Relaxed structures: Pnma TiSi(001) on Fm-3m Al(111)

2 cells of TiSi(001) on 7 of Al(111), with [1-10] along [2-31]; the film is strained by +2.6% and −0.9% in the plane and −0.4% along its normal. The learned potential PET-MAD placed the film on the substrate, for up to three pairs of terminations. DFT then relaxed up to 6 Å on each side of the interface, with the rest of the substrate held and the rest of the film rigid, and the same atoms of each slab alone.

The interface (42 Al, 20 Si and 20 Ti atoms), relaxed in r2SCAN+rVV10:
82
Lattice="-1.4063 7.3076 0 -5.6254 -4.8717 0 0 0 38.4" pbc="T T F"
Al -5.627 -1.633 6.954
Al -2.814 -1.633 6.954
Al -4.221 0.803 6.954
Al -1.408 0.803 6.954
Al -5.627 3.239 6.954
Al -2.814 3.239 6.954
Al -1.408 5.675 6.954
Al -5.624 -3.252 9.273
Al -4.217 -0.816 9.273
Al -1.405 -0.816 9.273
Al -5.624 1.62 9.273
Al -2.811 1.62 9.273
Al -4.217 4.056 9.273
Al -1.405 4.056 9.273
Al -4.219 -2.436 11.569
Al -5.625 0 11.569
Al -2.813 0 11.569
Al 0 0 11.569
Al -4.219 2.436 11.569
Al -1.406 2.436 11.569
Al -2.813 4.872 11.569
Al -5.625 -1.624 13.866
Al -2.813 -1.624 13.866
Al -4.219 0.812 13.866
Al -1.406 0.812 13.866
Al -5.625 3.248 13.866
Al -2.813 3.248 13.866
Al -1.406 5.684 13.866
Al -4.202 4.083 16.024
Al -1.389 -0.794 16.137
Al -5.636 -3.229 16.151
Al -5.641 1.552 16.158
Al -2.77 1.633 16.17
Al -4.168 -0.799 16.343
Al -1.397 4.042 16.636
Al -4.224 2.604 18.218
Al -5.528 -4.768 18.383
Al -2.375 -2.049 18.377
Al -5.152 -2.043 18.603
Al -2.567 0.62 18.737
Al -5.47 0.561 19.379
Al -2.026 3.549 19.417
Si -3.613 -0.981 20.512
Si -0.778 1.485 20.492
Ti -5.195 3.744 20.511
Ti -2.42 6.205 20.555
Ti -5.914 -1.115 21.649
Ti -3.121 1.325 21.626
Si -5.701 1.486 21.705
Si -2.896 3.909 21.724
Ti -0.231 0.836 22.948
Ti -3.031 -1.598 22.957
Si -4.673 3.126 23.085
Si -1.846 5.558 23.086
Si -5.37 -1.748 24.082
Si -2.56 0.691 24.074
Ti -5.142 0.834 24.186
Ti -2.334 3.266 24.189
Si -3.594 -0.956 25.534
Si -0.782 1.48 25.534
Ti -5.232 3.78 25.476
Ti -2.42 6.215 25.474
Si -5.704 1.481 26.59
Si -2.892 3.917 26.59
Ti -5.934 -1.091 26.654
Ti -3.121 1.345 26.654
Ti -3.03 -1.606 27.956
Ti -0.217 0.83 27.956
Si -4.669 3.128 27.996
Si -1.856 5.564 27.996
Si -5.36 -1.757 29.066
Si -2.547 0.679 29.066
Ti -5.133 0.817 29.095
Ti -2.32 3.253 29.095
Ti -5.209 3.751 30.404
Ti -2.396 6.187 30.404
Si -3.582 -0.966 30.607
Si -0.769 1.47 30.607
Ti -6.056 -0.952 31.439
Ti -3.243 1.484 31.439
Si -5.744 1.527 31.532
Si -2.931 3.963 31.532

The strained slab of Pnma TiSi(001) alone (20 Si and 20 Ti atoms), relaxed in r2SCAN+rVV10:
40
Lattice="-1.4063 7.3076 0 -5.6254 -4.8717 0 0 0 24" pbc="T T F"
Si -3.625 -0.866 6.493
Si -0.812 1.569 6.493
Ti -3.944 -3.338 6.581
Ti -1.131 -0.902 6.581
Si -5.708 1.541 7.414
Si -2.896 3.977 7.414
Ti -5.893 -1.088 7.651
Ti -3.08 1.348 7.651
Ti -3.006 -1.574 8.954
Ti -0.194 0.862 8.954
Si -4.64 3.153 8.969
Si -1.827 5.589 8.969
Si -5.354 -1.706 10.051
Si -2.541 0.73 10.051
Ti -5.125 0.873 10.07
Ti -2.312 3.309 10.07
Ti -5.211 3.811 11.397
Ti -2.398 6.247 11.397
Si -3.579 -0.915 11.472
Si -0.766 1.521 11.472
Si -5.689 1.522 12.528
Si -2.876 3.958 12.528
Ti -5.919 -1.049 12.592
Ti -3.106 1.387 12.592
Ti -3.015 -1.565 13.894
Ti -0.202 0.871 13.894
Si -4.654 3.169 13.934
Si -1.841 5.605 13.934
Si -5.344 -1.716 15.004
Si -2.532 0.72 15.004
Ti -5.117 0.858 15.033
Ti -2.305 3.294 15.033
Ti -5.194 3.792 16.343
Ti -2.381 6.228 16.343
Si -3.567 -0.925 16.545
Si -0.754 1.511 16.545
Ti -6.041 -0.91 17.377
Ti -3.228 1.526 17.377
Si -5.728 1.569 17.47
Si -2.916 4.005 17.47
